Relaxed crystal structures

MgBeTe2 (I-42d), relaxed in r2SCANh:
{"group": "I-42d", "cell": {"a": 6.14, "c": 11.719}, "sites": [["Mg", "4a", 0, 0, 0], ["Be", "4b", 0, 0, 0.5], ["Te", "8d", 0.2938, 0.25, 0.125]]}

Ba2HfO4 (I4/mmm), relaxed in r2SCANh:
{"group": "I4/mmm", "cell": {"a": 4.16, "c": 13.46}, "sites": [["Ba", "4e", 0, 0, 0.3524], ["Hf", "2a", 0, 0, 0], ["O", "4c", 0, 0.5, 0], ["O", "4e", 0, 0, 0.156]]}

BaSr4O5 (C2/m), relaxed in r2SCANh:
{"group": "C2/m", "cell": {"a": 12.274, "b": 3.691, "c": 9.079, "beta": 119.55}, "sites": [["Ba", "2a", 0, 0, 0], ["Sr", "4i", 0.1981, 0, 0.7964], ["Sr", "4i", 0.399, 0, 0.5951], ["O", "2c", 0, 0, 0.5], ["O", "4i", 0.2037, 0, 0.3089], ["O", "4i", 0.3943, 0, 0.108]]}

BaSr4O5 (R-3m), relaxed in r2SCANh:
{"group": "R-3m", "cell": {"a": 3.691, "c": 45.391}, "sites": [["Ba", "3a", 0, 0, 0], ["Sr", "6c", 0, 0, 0.1991], ["Sr", "6c", 0, 0, 0.4026], ["O", "3b", 0, 0, 0.5], ["O", "6c", 0, 0, 0.1017], ["O", "6c", 0, 0, 0.2965]]}

BeTe (F-43m), relaxed in r2SCANh:
{"group": "F-43m", "cell": {"a": 5.652}, "sites": [["Be", "4a", 0, 0, 0], ["Te", "4c", 0.25, 0.25, 0.25]]}
